Relaxed crystal structures

SrCr2O4 (Fd-3m), relaxed in r2SCAN:
{"group": "Fd-3m", "origin": 2, "cell": {"a": 8.872}, "sites": [["Sr", "8a", 0.125, 0.125, 0.125], ["Cr", "16d", 0.5, 0.5, 0.5], ["O", "32e", 0.2732, 0.2732, 0.2732]]}

SrFe2O5 (Pbam), relaxed in r2SCAN:
{"group": "Pbam", "cell": {"a": 7.646, "b": 8.827, "c": 5.631}, "sites": [["Sr", "4g", 0.1425, 0.1732, 0], ["Fe", "4f", 0, 0.5, 0.2562], ["Fe", "4h", 0.4028, 0.3576, 0.5], ["O", "4e", 0, 0, 0.2928], ["O", "4g", 0.1447, 0.4552, 0], ["O", "4h", 0.1534, 0.4438, 0.5], ["O", "8i", 0.4018, 0.2205, 0.2688]]}

Sr3Fe9O16 (Cm), relaxed in r2SCAN:
{"group": "Cm", "cell": {"a": 11.883, "b": 5.969, "c": 11.77, "beta": 120.12}, "sites": [["Sr", "2a", 0, 0, 0], ["Sr", "2a", 0.156, 0, 0.3838], ["Sr", "2a", 0.5733, 0, 0.5444], ["Fe", "2a", 0.0992, 0, 0.7125], ["Fe", "2a", 0.3139, 0, 0.9782], ["Fe", "2a", 0.5718, 0, 0.2219], ["Fe", "2a", 0.6702, 0, 0.8924], ["Fe", "2a", 0.8491, 0, 0.4363], ["Fe", "4b", 0.3303, 0.256, 0.2011], ["Fe", "4b", 0.3777, 0.2416, 0.6773], ["O", "2a", 0.23, 0, 0.0833], ["O", "2a", 0.2438, 0, 0.6183], ["O", "2a", 0.468, 0, 0.3092], ["O", "2a", 0.4911, 0, 0.7956], ["O", "2a", 0.7333, 0, 0.072], ["O", "2a", 0.7639, 0, 0.5432], ["O", "2a", 0.9342, 0, 0.3245], ["O", "2a", 0.9661, 0, 0.7847], ["O", "4b", 0.222, 0.2829, 0.2883], ["O", "4b", 0.2234, 0.2337, 0.8435], ["O", "4b", 0.4449, 0.2174, 0.1038], ["O", "4b", 0.4636, 0.2836, 0.5747]]}

Sr2Fe5O10 (P1), relaxed in r2SCAN:
{"group": "P1", "cell": {"a": 5.539, "b": 5.544, "c": 14.635, "alpha": 79.67, "beta": 80.53, "gamma": 62}, "sites": [["Sr", "1a", 0, 0, 0], ["Sr", "1a", 0.1436, 0.1326, 0.5135], ["Sr", "1a", 0.3783, 0.4747, 0.6743], ["Sr", "1a", 0.6657, 0.7562, 0.8324], ["Fe", "1a", 0.0216, 0.1128, 0.7604], ["Fe", "1a", 0.3086, 0.8415, 0.2517], ["Fe", "1a", 0.3223, 0.3916, 0.8959], ["Fe", "1a", 0.3516, 0.3362, 0.0818], ["Fe", "1a", 0.5125, 0.5008, 0.4378], ["Fe", "1a", 0.5702, 0.1514, 0.2655], ["Fe", "1a", 0.6333, 0.6427, 0.0759], ["Fe", "1a", 0.7332, 0.8266, 0.6133], ["Fe", "1a", 0.8291, 0.7846, 0.4313], ["Fe", "1a", 0.9939, 0.566, 0.2545], ["O", "1a", 0.0265, 0.4833, 0.025], ["O", "1a", 0.1437, 0.2258, 0.8532], ["O", "1a", 0.145, 0.7438, 0.8305], ["O", "1a", 0.1459, 0.6363, 0.4988], ["O", "1a", 0.2214, 0.2244, 0.1993], ["O", "1a", 0.2262, 0.7153, 0.1491], ["O", "1a", 0.3808, 0.9981, 0.6807], ["O", "1a", 0.4114, 0.4649, 0.3243], ["O", "1a", 0.4326, 0.9277, 0.3596], ["O", "1a", 0.486, 0.5258, 0.9825], ["O", "1a", 0.5073, 0.0042, 0.0121], ["O", "1a", 0.6127, 0.6565, 0.535], ["O", "1a", 0.6508, 0.1207, 0.4984], ["O", "1a", 0.6529, 0.2391, 0.8204], ["O", "1a", 0.6668, 0.2451, 0.132], ["O", "1a", 0.6863, 0.717, 0.1916], ["O", "1a", 0.8911, 0.4982, 0.6867], ["O", "1a", 0.8921, 0.453, 0.3794], ["O", "1a", 0.9004, 0.9787, 0.662], ["O", "1a", 0.9289, 0.9203, 0.3037]]}

SrFeO3 (P63/mmc), relaxed in r2SCAN:
{"group": "P6_3/mmc", "cell": {"a": 5.438, "c": 13.407}, "sites": [["Sr", "2b", 0, 0, 0.25], ["Sr", "4f", "1/3", "2/3", 0.0901], ["Fe", "2a", 0, 0, 0], ["Fe", "4f", "1/3", "2/3", 0.8431], ["O", "6h", 0.5138, 0.0276, 0.25], ["O", "12k", 0.8296, 0.6592, 0.0837]]}

Sr3Fe4O12 (R3m), relaxed in r2SCAN:
{"group": "R3m", "cell": {"a": 5.454, "c": 26.906}, "sites": [["Sr", "3a", 0, 0, 0], ["Sr", "3a", 0, 0, 0.145], ["Sr", "3a", 0, 0, 0.5661], ["Fe", "3a", 0, 0, 0.2823], ["Fe", "3a", 0, 0, 0.6891], ["Fe", "3a", 0, 0, 0.7792], ["Fe", "3a", 0, 0, 0.8729], ["O", "9b", 0.1494, 0.8506, 0.7374], ["O", "9b", 0.1644, 0.8356, 0.9052], ["O", "9b", 0.1746, 0.8254, 0.3192], ["O", "9b", 0.1854, 0.8146, 0.4914]]}

Sr5Fe6O18 (R3m), relaxed in r2SCAN:
{"group": "R3m", "cell": {"a": 5.467, "c": 41.273}, "sites": [["Sr", "3a", 0, 0, 0.3546], ["Sr", "3a", 0, 0, 0.7491], ["Sr", "3a", 0, 0, 0.1454], ["Sr", "3a", 0, 0, 0.861], ["Sr", "3a", 0, 0, 0.2601], ["Fe", "3a", 0, 0, 0.0014], ["Fe", "3a", 0, 0, 0.0616], ["Fe", "3a", 0, 0, 0.9429], ["Fe", "3a", 0, 0, 0.4425], ["Fe", "3a", 0, 0, 0.5028], ["Fe", "3a", 0, 0, 0.5635], ["O", "9b", 0.8508, 0.1492, 0.0315], ["O", "9b", 0.1623, 0.8377, 0.0855], ["O", "9b", 0.4884, 0.5116, 0.1422], ["O", "9b", 0.1796, 0.8204, 0.1968], ["O", "9b", 0.5064, 0.4936, 0.2518], ["O", "9b", 0.8169, 0.1831, 0.3079]]}

Sr3Fe2O7 (Cmcm), relaxed in r2SCAN:
{"group": "Cmcm", "cell": {"a": 5.412, "b": 20.126, "c": 5.412}, "sites": [["Sr", "4c", 0, 0.75, 0.25], ["Sr", "4c", 0, 0.9331, 0.25], ["Sr", "4c", 0, 0.5672, 0.25], ["Fe", "4c", 0, 0.3477, 0.25], ["Fe", "4c", 0, 0.1542, 0.25], ["O", "4c", 0, 0.2475, 0.25], ["O", "4c", 0, 0.4438, 0.25], ["O", "4c", 0, 0.059, 0.25], ["O", "16h", 0.2514, 0.3453, 0.5009]]}

Sr5Fe6O18 (P-6m2), relaxed in r2SCAN:
{"group": "P-6m2", "cell": {"a": 5.441, "c": 13.342}, "sites": [["Sr", "1b", 0, 0, 0.5], ["Sr", "2h", "1/3", "2/3", 0.1443], ["Sr", "2i", "2/3", "1/3", 0.337], ["Fe", "2g", 0, 0, 0.2406], ["Fe", "2i", "2/3", "1/3", 0.0915], ["Fe", "2h", "1/3", "2/3", 0.4041], ["O", "3j", 0.5179, 0.4821, 0], ["O", "3k", 0.4845, 0.5155, 0.5], ["O", "6n", 0.8256, 0.1744, 0.1708], ["O", "6n", 0.17, 0.83, 0.3343]]}

Sr5Fe6O18 (Immm), relaxed in r2SCAN:
{"group": "Immm", "cell": {"a": 5.351, "b": 7.585, "c": 16.092}, "sites": [["Sr", "2a", 0, 0, 0], ["Sr", "4i", 0, 0, 0.3355], ["Sr", "4j", 0.5, 0, 0.1675], ["Fe", "4h", 0, 0.2437, 0.5], ["Fe", "8l", 0, 0.2531, 0.1638], ["O", "2b", 0, 0.5, 0.5], ["O", "2c", 0.5, 0.5, 0], ["O", "4i", 0, 0, 0.1676], ["O", "4j", 0.5, 0, 0.3299], ["O", "8k", 0.25, 0.25, 0.25], ["O", "16o", 0.2465, 0.2555, 0.4145]]}

Sr5Fe6O18 (R3m), relaxed in r2SCAN:
{"group": "R3m", "cell": {"a": 5.43, "c": 40.336}, "sites": [["Sr", "3a", 0, 0, 0.6887], ["Sr", "3a", 0, 0, 0.4165], ["Sr", "3a", 0, 0, 0.142], ["Sr", "3a", 0, 0, 0.8616], ["Sr", "3a", 0, 0, 0.5896], ["Fe", "3a", 0, 0, 0.0003], ["Fe", "3a", 0, 0, 0.062], ["Fe", "3a", 0, 0, 0.9406], ["Fe", "3a", 0, 0, 0.7809], ["Fe", "3a", 0, 0, 0.5021], ["Fe", "3a", 0, 0, 0.2237], ["O", "9b", 0.1493, 0.8507, 0.031], ["O", "9b", 0.8365, 0.1635, 0.0859], ["O", "9b", 0.4966, 0.5034, 0.1411], ["O", "9b", 0.1695, 0.8305, 0.1951], ["O", "9b", 0.8265, 0.1735, 0.2493], ["O", "9b", 0.5166, 0.4834, 0.306]]}
